Relaxed structures from a DFT study of Y on Ga's site at the coherent twin boundary on (111) in GaSb (F-43m)

They can include metastable forms and reference structures, such as a clean host or a free molecule. Learned potentials proposed many of the starting structures, and made any amorphous part.

A guest at one site (Ga119Sb120Y), relaxed in r2SCAN:
240
Lattice="13.009 -7.5107 0 0 15.0215 0 0 0 35.4334" pbc="T T T"
Sb 6.5 -3.753 2.631
Sb 10.807 -3.735 2.58
Sb 4.339 -0.001 2.631
Sb 8.669 0.003 2.631
Sb 2.168 3.758 2.631
Sb 6.539 3.776 2.579
Sb 10.845 3.758 2.63
Sb 0 7.506 2.631
Sb 4.337 7.506 2.631
Sb 8.677 7.514 2.63
Sb 13.007 7.51 2.631
Sb 2.168 11.227 2.58
Ga 8.668 -5.004 3.514
Ga 12.964 -4.98 3.451
Ga 6.505 -1.251 3.523
Ga 10.837 -1.248 3.514
Ga 4.383 2.531 3.451
Ga 8.679 2.507 3.513
Ga 2.169 6.26 3.523
Ga 6.51 6.263 3.513
Ga 10.842 6.26 3.523
Ga 0 10.01 3.514
Ga 4.338 10.009 3.513
Ga 2.169 13.718 3.452
Sb 12.801 -4.886 6.08
Sb 4.547 2.625 6.079
Sb 2.169 13.53 6.08
Sb 6.498 -1.248 6.18
Sb 10.805 -1.218 6.17
Sb 8.719 2.519 6.17
Sb 13 2.457 6.171
Sb 2.168 6.252 6.18
Sb 6.541 6.292 6.17
Sb 10.847 6.263 6.18
Sb 4.347 9.967 6.17
Sb 8.628 10.03 6.171
Ga 8.665 -2.498 7.069
Ga 12.963 -2.446 7.064
Y 2.17 1.253 7.108
Ga 6.578 1.265 7.064
Ga 10.842 1.253 7.076
Ga 12.984 4.94 7.064
Ga 8.681 5.013 7.069
Ga 4.384 5.065 7.064
Ga 2.169 8.754 7.069
Ga 6.506 8.763 7.075
Ga 10.77 8.775 7.064
Ga 4.363 12.449 7.064
Sb 10.839 -6.253 9.743
Sb 8.672 -2.503 9.742
Sb 13.003 -2.505 9.743
Sb 6.506 1.258 9.743
Sb 10.84 1.252 9.747
Sb 4.342 5.006 9.743
Sb 8.673 5.008 9.742
Sb 2.168 8.762 9.742
Sb 6.504 8.763 9.747
Sb 0.004 12.513 9.743
Sb 4.332 12.513 9.743
Sb 2.167 1.252 10.033
Ga 8.671 -5.006 10.636
Ga 6.503 -1.251 10.626
Ga 10.838 -1.252 10.636
Ga 8.673 2.505 10.636
Ga 2.167 6.258 10.626
Ga 6.505 6.259 10.636
Ga 10.841 6.259 10.626
Ga 0 10.012 10.636
Ga 4.335 10.012 10.636
Ga 12.966 -4.983 10.709
Ga 4.376 2.527 10.709
Ga 2.167 13.721 10.709
Sb 8.67 -5.003 13.29
Sb 12.978 -4.989 13.346
Sb 6.503 -1.251 13.281
Sb 10.836 -1.251 13.29
Sb 4.367 2.522 13.346
Sb 8.676 2.508 13.29
Sb 2.168 6.258 13.281
Sb 6.51 6.26 13.29
Sb 10.842 6.26 13.281
Sb 0.002 10.01 13.29
Sb 4.335 10.01 13.29
Sb 2.168 13.734 13.346
Ga 10.815 -3.741 14.209
Ga 4.339 -0.002 14.179
Ga 8.669 0.003 14.169
Ga 13.007 -0.004 14.169
Ga 2.168 3.759 14.179
Ga 6.529 3.77 14.209
Ga 10.845 3.756 14.169
Ga 4.337 7.506 14.169
Ga 8.675 7.514 14.169
Ga 13.005 7.509 14.179
Ga 2.168 11.237 14.209
Ga 6.5 11.267 14.169
Sb 6.503 -3.755 16.824
Sb 4.339 -0.002 16.832
Sb 8.671 0.001 16.825
Sb 2.168 3.758 16.832
Sb 10.842 3.756 16.825
Sb 0 7.509 16.825
Sb 4.336 7.509 16.825
Sb 8.674 7.511 16.825
Sb 13.006 7.509 16.832
Sb 10.828 -3.748 16.853
Sb 6.517 3.763 16.853
Sb 2.168 11.251 16.853
Ga 8.661 -2.498 17.723
Ga 13.007 -2.502 17.715
Ga 2.168 1.251 17.708
Ga 6.506 1.251 17.715
Ga 10.84 1.251 17.706
Ga 4.337 5.008 17.715
Ga 8.683 5.013 17.723
Ga 13.007 5.005 17.715
Ga 2.168 8.749 17.723
Ga 6.504 8.762 17.706
Ga 10.838 8.762 17.715
Ga 4.337 12.515 17.714
Sb 4.337 -2.505 20.367
Sb 8.667 -2.501 20.372
Sb 2.168 1.251 20.362
Sb 6.505 1.251 20.367
Sb 10.841 1.251 20.361
Sb 0 5.008 20.367
Sb 4.336 5.008 20.367
Sb 8.678 5.01 20.372
Sb 2.168 8.755 20.372
Sb 6.504 8.762 20.36
Sb 10.84 8.761 20.367
Sb -0.001 12.517 20.367
Ga 10.839 -1.252 21.246
Ga -0.001 2.503 21.244
Ga 4.336 2.503 21.244
Ga 8.673 2.503 21.246
Ga 6.505 6.259 21.246
Ga -0.001 10.012 21.246
Ga 4.336 10.012 21.246
Ga 8.671 10.014 21.246
Ga 2.167 13.769 21.244
Ga 6.501 -1.251 21.254
Ga 2.167 6.254 21.254
Ga 10.843 6.26 21.254
Sb 8.672 -5.008 23.897
Sb 2.168 -1.253 23.895
Sb 6.503 -1.251 23.902
Sb 10.841 -1.252 23.897
Sb 0 2.503 23.895
Sb 4.337 2.503 23.895
Sb 8.673 2.503 23.897
Sb 2.168 6.257 23.902
Sb 6.505 6.259 23.896
Sb 10.842 6.259 23.902
Sb 0 10.013 23.897
Sb 4.337 10.013 23.896
Ga 10.84 -3.756 24.783
Ga 0.002 0 24.782
Ga 4.333 0.001 24.782
Ga 8.673 0 24.783
Ga 13.008 -0.001 24.783
Ga 2.168 3.752 24.782
Ga 6.504 3.754 24.783
Ga 10.841 3.754 24.783
Ga 4.337 7.51 24.783
Ga 8.672 7.511 24.783
Ga 2.168 11.265 24.783
Ga 6.504 11.264 24.783
Sb 6.505 -3.756 27.452
Sb 10.842 -3.756 27.453
Sb 0.004 0.001 27.451
Sb 4.335 0.001 27.451
Sb 8.674 0 27.452
Sb 2.169 3.752 27.451
Sb 6.505 3.755 27.453
Sb 10.842 3.755 27.452
Sb 0 7.511 27.452
Sb 4.338 7.511 27.452
Sb 8.673 7.511 27.452
Sb 2.169 11.266 27.453
Ga 8.674 -5.007 28.339
Ga 2.17 -1.251 28.34
Ga 6.504 -1.25 28.331
Ga 10.843 -1.251 28.339
Ga 0.002 2.504 28.34
Ga 4.338 2.504 28.34
Ga 8.675 2.504 28.339
Ga 2.17 6.256 28.331
Ga 6.506 6.259 28.339
Ga 10.845 6.261 28.331
Ga 0.001 10.014 28.339
Ga 4.338 10.014 28.339
Sb 8.672 -5.007 30.988
Sb 2.169 -1.252 30.989
Sb 10.84 -1.251 30.988
Sb 6.5 -1.249 30.978
Sb 0.001 2.503 30.989
Sb 4.336 2.503 30.989
Sb 8.674 2.504 30.988
Sb 2.168 6.253 30.978
Sb 6.506 6.259 30.988
Sb 10.846 6.262 30.978
Sb 0 10.013 30.988
Sb 4.337 10.013 30.988
Ga 10.842 -6.26 31.867
Ga 4.338 -2.503 31.867
Ga 8.665 -2.499 31.857
Ga 2.169 1.252 31.874
Ga 6.506 1.251 31.867
Ga 10.842 1.252 31.872
Ga 0.001 5.008 31.867
Ga 4.337 5.008 31.867
Ga 8.682 5.012 31.857
Ga 2.169 8.753 31.857
Ga 6.505 8.763 31.872
Ga 0 12.518 31.867
Sb 10.841 -6.257 34.519
Sb 4.335 -2.504 34.519
Sb 8.656 -2.494 34.506
Sb 2.169 1.252 34.528
Sb 6.505 1.254 34.519
Sb 10.841 1.252 34.527
Sb -0.001 5.006 34.52
Sb 4.338 5.006 34.519
Sb 8.691 5.017 34.506
Sb 2.168 8.743 34.506
Sb 6.505 8.763 34.527
Sb 0.002 12.518 34.519
Ga 6.501 -3.754 35.408
Ga 10.821 -3.743 35.371
Ga -0.001 0 35.41
Ga 4.339 0 35.41
Ga 8.67 0.004 35.408
Ga 2.169 3.757 35.41
Ga 6.526 3.768 35.37
Ga 10.846 3.757 35.408
Ga -0.001 7.507 35.408
Ga 4.339 7.507 35.408
Ga 8.677 7.515 35.408
Ga 2.169 11.243 35.371

A guest at one site (Ga119Sb120Y), relaxed in r2SCAN:
240
Lattice="13.009 -7.5107 0 0 15.0215 0 0 0 35.4334" pbc="T T T"
Sb 10.833 -3.749 2.621
Sb 0.001 0.001 2.631
Sb 4.336 0.005 2.643
Sb 8.672 0.001 2.631
Sb 13 0.004 2.621
Sb 2.173 3.753 2.643
Sb 6.499 3.752 2.643
Sb 10.849 3.761 2.621
Sb 4.336 7.51 2.631
Sb 8.682 7.514 2.621
Sb 2.169 11.256 2.621
Sb 6.503 11.256 2.621
Ga 8.673 -5.007 3.511
Ga 12.998 -5 3.499
Ga 6.505 -1.265 3.499
Ga 10.839 -1.25 3.517
Ga 8.684 2.511 3.499
Ga 2.157 6.266 3.499
Ga 6.516 6.266 3.499
Ga 10.844 6.261 3.517
Ga 0 10.015 3.511
Ga 4.337 10.012 3.517
Ga 2.169 13.757 3.499
Ga 4.337 2.504 3.562
Sb 12.985 -4.995 6.146
Sb 6.506 -1.279 6.146
Sb 8.696 2.515 6.145
Sb 2.146 6.274 6.146
Sb 6.526 6.274 6.146
Sb 2.166 13.743 6.146
Sb 8.672 -5.008 6.164
Sb 10.838 -1.25 6.172
Sb 4.336 2.503 6.23
Sb 10.843 6.26 6.172
Sb -0.001 10.014 6.164
Sb 4.336 10.011 6.172
Ga 2.113 1.22 7.01
Ga 6.56 1.22 7.01
Ga 4.337 5.071 7.011
Ga 8.676 -2.51 7.063
Ga 13.006 -2.501 7.061
Ga 10.848 1.253 7.063
Ga 8.676 5.009 7.061
Ga 13.007 5.001 7.063
Ga 2.164 8.769 7.063
Ga 6.509 8.768 7.063
Ga 10.834 8.764 7.063
Ga 4.337 12.514 7.061
Sb 1.903 1.099 9.644
Sb 6.768 1.099 9.645
Sb 4.336 5.311 9.645
Sb 4.336 -2.499 9.735
Sb 8.711 -2.546 9.736
Sb 10.896 1.239 9.736
Sb 0.004 5.005 9.735
Sb 8.669 5.005 9.735
Sb 12.97 4.966 9.736
Sb 10.785 8.749 9.736
Sb 2.151 8.817 9.736
Sb 6.52 8.816 9.736
Y 4.335 2.502 10.48
Ga 8.672 -5.008 10.647
Ga 12.917 -5.01 10.633
Ga 6.552 -1.33 10.633
Ga 10.846 -1.256 10.628
Ga 8.763 2.501 10.633
Ga 2.124 6.339 10.633
Ga 6.547 6.338 10.633
Ga 10.834 6.255 10.629
Ga -0.001 10.014 10.647
Ga 4.336 10.021 10.628
Ga 2.12 13.691 10.633
Sb 8.672 -5.007 13.295
Sb 13.007 -5.008 13.288
Sb 6.506 -1.253 13.287
Sb 10.845 -1.254 13.282
Sb 8.675 2.503 13.287
Sb 2.167 6.261 13.288
Sb 6.505 6.261 13.287
Sb 10.837 6.257 13.282
Sb 0 10.014 13.295
Sb 4.336 10.019 13.282
Sb 2.167 13.768 13.288
Sb 4.336 2.503 13.441
Ga 6.503 -3.755 14.175
Ga 10.841 -3.756 14.175
Ga 4.336 -0.021 14.215
Ga 8.677 -0.003 14.166
Ga 2.15 3.765 14.215
Ga 6.521 3.765 14.215
Ga 10.839 3.755 14.175
Ga 0 7.509 14.175
Ga 4.336 7.516 14.166
Ga 8.671 7.509 14.175
Ga 13.004 7.508 14.167
Ga 2.168 11.267 14.175
Sb 10.839 -3.753 16.83
Sb -0.001 0 16.823
Sb 8.674 0 16.823
Sb 13.006 0 16.83
Sb 10.842 3.758 16.83
Sb 4.336 7.512 16.823
Sb 8.676 7.511 16.83
Sb 2.17 11.263 16.83
Sb 6.503 11.263 16.83
Sb 4.336 -0.024 16.859
Sb 2.148 3.767 16.859
Sb 6.525 3.767 16.859
Ga 10.842 -6.257 17.711
Ga 8.669 -2.503 17.711
Ga 12.993 -2.495 17.735
Ga 2.165 1.25 17.711
Ga 6.506 1.25 17.711
Ga 10.839 1.254 17.711
Ga 4.336 5.009 17.711
Ga 8.687 5.015 17.735
Ga 2.167 8.759 17.711
Ga 6.505 8.76 17.711
Ga 0.002 12.518 17.711
Ga 4.336 12.5 17.735
Sb 10.842 -6.259 20.365
Sb 8.672 -2.503 20.365
Sb 13.002 -2.5 20.383
Sb 2.167 1.251 20.366
Sb 6.506 1.251 20.366
Sb 10.84 1.252 20.365
Sb 4.336 5.009 20.366
Sb 8.68 5.011 20.383
Sb 2.168 8.761 20.365
Sb 6.505 8.761 20.365
Sb 0.001 12.518 20.365
Sb 4.336 12.509 20.383
Ga 8.672 -5.008 21.247
Ga 4.336 2.503 21.245
Ga 0 10.014 21.247
Ga 6.505 -1.253 21.251
Ga 10.834 -1.248 21.257
Ga -0.001 2.503 21.251
Ga 8.673 2.503 21.251
Ga 2.168 6.259 21.251
Ga 6.504 6.259 21.251
Ga 10.847 6.262 21.256
Ga 4.336 10.006 21.256
Ga 2.167 13.769 21.251
Sb 8.673 -5.007 23.899
Sb 2.168 -1.252 23.902
Sb 6.505 -1.252 23.902
Sb 10.838 -1.25 23.906
Sb 0 2.503 23.902
Sb 4.337 2.503 23.897
Sb 8.673 2.503 23.902
Sb 2.169 6.259 23.902
Sb 6.504 6.259 23.902
Sb 10.844 6.261 23.906
Sb 0 10.014 23.899
Sb 4.337 10.011 23.906
Ga 6.504 -3.756 24.788
Ga 10.84 -3.756 24.788
Ga 0.001 0 24.793
Ga 4.336 0 24.786
Ga 8.671 0 24.793
Ga 2.168 3.755 24.786
Ga 6.504 3.755 24.786
Ga 10.841 3.755 24.788
Ga -0.001 7.511 24.788
Ga 4.336 7.508 24.793
Ga 8.672 7.511 24.788
Ga 2.167 11.265 24.788
Sb 6.506 -3.755 27.458
Sb 10.842 -3.756 27.458
Sb 0.001 0 27.462
Sb 4.337 0.001 27.456
Sb 8.673 0 27.462
Sb 2.17 3.755 27.456
Sb 6.505 3.755 27.456
Sb 10.842 3.755 27.458
Sb 0.001 7.511 27.458
Sb 4.337 7.511 27.462
Sb 8.673 7.511 27.458
Sb 2.169 11.267 27.458
Ga 8.674 -5.007 28.344
Ga 2.171 -1.251 28.344
Ga 6.505 -1.251 28.344
Ga 10.843 -1.252 28.345
Ga 0.003 2.505 28.344
Ga 4.338 2.504 28.344
Ga 8.673 2.505 28.344
Ga 2.169 6.258 28.344
Ga 6.506 6.258 28.344
Ga 10.841 6.259 28.345
Ga 0.001 10.015 28.344
Ga 4.338 10.016 28.345
Sb 8.673 -5.007 30.993
Sb 2.17 -1.251 30.994
Sb 6.503 -1.251 30.994
Sb 10.843 -1.253 30.995
Sb 0.002 2.504 30.994
Sb 4.336 2.503 30.995
Sb 8.671 2.504 30.994
Sb 2.168 6.257 30.994
Sb 6.504 6.257 30.994
Sb 10.839 6.258 30.995
Sb 0 10.014 30.993
Sb 4.336 10.016 30.995
Ga 10.843 -6.258 31.872
Ga 4.337 -2.502 31.879
Ga 8.672 -2.502 31.872
Ga 2.169 1.252 31.877
Ga 6.505 1.252 31.877
Ga 10.84 1.252 31.872
Ga 0.002 5.006 31.879
Ga 4.337 5.007 31.877
Ga 8.672 5.006 31.879
Ga 2.169 8.761 31.872
Ga 6.505 8.761 31.872
Ga 0.002 12.519 31.872
Sb 10.844 -6.257 34.524
Sb 4.336 -2.501 34.532
Sb 8.67 -2.502 34.524
Sb 2.169 1.252 34.531
Sb 6.504 1.252 34.531
Sb 10.838 1.254 34.524
Sb 0.003 5.005 34.532
Sb 4.336 5.006 34.531
Sb 8.67 5.005 34.532
Sb 2.168 8.759 34.524
Sb 6.505 8.759 34.524
Sb 0.003 12.519 34.524
Ga 10.838 -3.752 35.403
Ga 0 0 35.411
Ga 4.337 0.004 35.42
Ga 8.673 0 35.411
Ga 13.005 0.002 35.404
Ga 2.172 3.753 35.42
Ga 6.501 3.753 35.42
Ga 10.845 3.758 35.403
Ga 4.337 7.511 35.411
Ga 8.678 7.513 35.403
Ga 2.169 11.262 35.404
Ga 6.504 11.262 35.404

A guest at one site (Ga119Sb120Y), relaxed in r2SCAN:
240
Lattice="13.009 -7.5107 0 0 15.0215 0 0 0 35.4334" pbc="T T T"
Sb 4.337 -0.255 2.538
Sb 1.949 3.883 2.539
Sb 6.725 3.883 2.539
Sb 10.797 -3.74 2.635
Sb 0.003 0.002 2.639
Sb 8.669 0.003 2.64
Sb 12.974 0.033 2.634
Sb 10.886 3.77 2.634
Sb 4.336 7.507 2.64
Sb 8.708 7.542 2.634
Sb 2.159 11.221 2.635
Sb 6.515 11.22 2.634
Ga 8.673 -5.007 3.53
Ga 12.936 -5 3.523
Ga 6.536 -1.319 3.524
Ga 10.834 -1.247 3.53
Y 4.337 2.503 3.52
Ga 8.747 2.511 3.523
Ga 2.126 6.321 3.524
Ga 6.548 6.32 3.524
Ga 10.848 6.263 3.53
Ga 0 10.015 3.53
Ga 4.337 10.007 3.53
Ga 2.138 13.704 3.523
Sb 8.674 -5.006 6.183
Sb 2.171 -1.251 6.184
Sb 6.502 -1.251 6.184
Sb 10.839 -1.249 6.185
Sb 0.002 2.506 6.184
Sb 8.672 2.506 6.184
Sb 2.167 6.257 6.184
Sb 6.507 6.258 6.185
Sb 10.844 6.261 6.185
Sb 0.001 10.015 6.183
Sb 4.337 10.011 6.185
Sb 4.337 2.505 6.445
Ga 10.844 -6.254 7.073
Ga 8.67 -2.503 7.073
Ga 13.007 -2.501 7.077
Ga 2.136 1.233 7.147
Ga 6.54 1.233 7.147
Ga 10.841 1.256 7.073
Ga 4.338 5.048 7.148
Ga 8.677 5.01 7.077
Ga 2.167 8.761 7.073
Ga 6.508 8.761 7.073
Ga 0.005 12.519 7.073
Ga 4.337 12.515 7.077
Sb 8.675 -2.506 9.747
Sb 10.844 1.251 9.747
Sb 13.007 5.005 9.747
Sb 2.167 8.766 9.747
Sb 6.505 8.766 9.747
Sb 10.838 8.761 9.747
Sb 4.336 -2.502 9.751
Sb 2.142 1.237 9.803
Sb 6.53 1.237 9.803
Sb 0.002 5.006 9.751
Sb 4.336 5.037 9.803
Sb 8.671 5.006 9.751
Ga 8.672 -5.008 10.635
Ga 10.841 -1.253 10.635
Ga 4.336 2.503 10.629
Ga 10.839 6.258 10.635
Ga -0.001 10.014 10.635
Ga 4.336 10.015 10.635
Ga 12.99 -5.003 10.658
Ga 6.509 -1.271 10.658
Ga 8.69 2.508 10.658
Ga 2.154 6.272 10.658
Ga 6.517 6.272 10.658
Ga 2.163 13.751 10.658
Sb 8.673 -5.007 13.287
Sb 13.002 -5.003 13.304
Sb 6.505 -1.26 13.304
Sb 10.84 -1.251 13.287
Sb 4.337 2.503 13.284
Sb 8.68 2.508 13.304
Sb 2.161 6.263 13.304
Sb 6.512 6.263 13.304
Sb 10.842 6.259 13.287
Sb 0.001 10.014 13.287
Sb 4.337 10.013 13.288
Sb 2.169 13.761 13.304
Ga 10.834 -3.752 14.178
Ga -0.001 -0.001 14.173
Ga 4.336 0.001 14.173
Ga 8.674 -0.001 14.173
Ga 13.002 0.003 14.178
Ga 2.169 3.754 14.173
Ga 6.503 3.754 14.173
Ga 10.847 3.759 14.178
Ga 4.336 7.511 14.173
Ga 8.679 7.514 14.178
Ga 2.168 11.258 14.178
Ga 6.504 11.258 14.178
Sb 10.838 -3.754 16.829
Sb 0 0 16.826
Sb 4.337 0 16.825
Sb 8.673 -0.001 16.826
Sb 13.006 0.002 16.829
Sb 2.169 3.755 16.825
Sb 6.504 3.755 16.825
Sb 10.844 3.757 16.829
Sb 4.336 7.511 16.826
Sb 8.676 7.512 16.829
Sb 2.168 11.262 16.829
Sb 6.505 11.262 16.829
Ga 10.842 -6.258 17.71
Ga 8.67 -2.503 17.71
Ga 2.168 1.251 17.707
Ga 6.504 1.251 17.707
Ga 10.839 1.252 17.71
Ga -0.001 5.007 17.705
Ga 4.336 5.007 17.707
Ga 8.673 5.007 17.705
Ga 2.168 8.76 17.71
Ga 6.504 8.76 17.71
Ga 0.002 12.518 17.71
Ga 4.336 12.516 17.705
Sb 10.842 -6.259 20.362
Sb 4.336 -2.505 20.357
Sb 8.672 -2.503 20.362
Sb 2.168 1.251 20.359
Sb 6.504 1.251 20.359
Sb 10.84 1.252 20.362
Sb -0.001 5.007 20.357
Sb 4.336 5.007 20.359
Sb 8.673 5.007 20.357
Sb 2.168 8.761 20.362
Sb 6.504 8.761 20.362
Sb 0.001 12.518 20.362
Ga 8.672 -5.008 21.241
Ga 2.169 -1.253 21.24
Ga 6.502 -1.253 21.24
Ga 10.841 -1.253 21.241
Ga 0 2.504 21.24
Ga 4.336 2.503 21.24
Ga 8.671 2.504 21.24
Ga 2.167 6.257 21.24
Ga 6.505 6.257 21.24
Ga 10.84 6.258 21.241
Ga -0.001 10.014 21.241
Ga 4.336 10.014 21.241
Sb 8.673 -5.008 23.891
Sb 2.17 -1.253 23.89
Sb 6.502 -1.253 23.89
Sb 10.841 -1.252 23.891
Sb 0.001 2.505 23.89
Sb 4.336 2.503 23.891
Sb 8.672 2.505 23.89
Sb 2.166 6.257 23.89
Sb 6.506 6.257 23.89
Sb 10.841 6.258 23.891
Sb 0 10.014 23.891
Sb 4.336 10.014 23.892
Ga 6.504 -3.756 24.778
Ga 10.84 -3.757 24.778
Ga 0.002 0.001 24.77
Ga 4.336 0 24.779
Ga 8.67 0 24.77
Ga 2.168 3.754 24.779
Ga 6.503 3.754 24.779
Ga 10.841 3.754 24.778
Ga -0.001 7.511 24.778
Ga 4.336 7.507 24.77
Ga 8.672 7.511 24.778
Ga 2.167 11.265 24.778
Sb 6.505 -3.756 27.448
Sb 10.841 -3.755 27.448
Sb 0.006 0.003 27.437
Sb 4.337 0.001 27.45
Sb 8.668 0.003 27.437
Sb 2.169 3.755 27.449
Sb 6.505 3.755 27.449
Sb 10.842 3.756 27.448
Sb 0 7.511 27.448
Sb 4.337 7.505 27.436
Sb 8.674 7.512 27.448
Sb 2.169 11.265 27.448
Ga 8.674 -5.007 28.336
Ga 2.169 -1.251 28.331
Ga 6.507 -1.251 28.332
Ga 10.834 -1.246 28.321
Ga 0.001 2.503 28.331
Ga 4.338 2.504 28.339
Ga 8.674 2.503 28.331
Ga 2.17 6.26 28.331
Ga 6.505 6.26 28.331
Ga 10.851 6.264 28.321
Ga 0.001 10.015 28.336
Ga 4.338 10.005 28.321
Sb 8.672 -5.007 30.987
Sb 2.169 -1.252 30.981
Sb 6.503 -1.252 30.981
Sb 10.823 -1.242 30.966
Sb 0 2.505 30.981
Sb 4.336 2.504 30.99
Sb 8.672 2.505 30.981
Sb 2.167 6.258 30.981
Sb 6.506 6.258 30.98
Sb 10.858 6.269 30.966
Sb 0 10.014 30.987
Sb 4.336 9.994 30.966
Ga 12.989 -2.491 31.83
Ga 8.694 5.019 31.83
Ga 4.337 12.494 31.83
Ga 10.844 -6.255 31.868
Ga 8.669 -2.503 31.868
Ga 2.167 1.251 31.871
Ga 6.506 1.251 31.871
Ga 10.838 1.256 31.868
Ga 4.337 5.009 31.871
Ga 2.167 8.759 31.868
Ga 6.507 8.759 31.868
Ga 0.005 12.519 31.868
Sb 10.844 -6.256 34.524
Sb 8.669 -2.502 34.524
Sb 12.974 -2.483 34.472
Sb 2.165 1.251 34.525
Sb 6.507 1.251 34.525
Sb 10.838 1.255 34.524
Sb 4.336 5.01 34.525
Sb 8.707 5.028 34.472
Sb 2.167 8.759 34.525
Sb 6.506 8.759 34.525
Sb 0.004 12.519 34.524
Sb 4.336 12.477 34.472
Ga 4.337 -0.054 35.343
Ga 2.122 3.783 35.344
Ga 6.552 3.783 35.344
Ga 10.837 -3.753 35.409
Ga -0.001 0 35.415
Ga 8.674 0 35.415
Ga 13.005 0.003 35.409
Ga 10.845 3.758 35.409
Ga 4.337 7.513 35.415
Ga 8.677 7.514 35.409
Ga 2.168 11.262 35.409
Ga 6.505 11.262 35.409
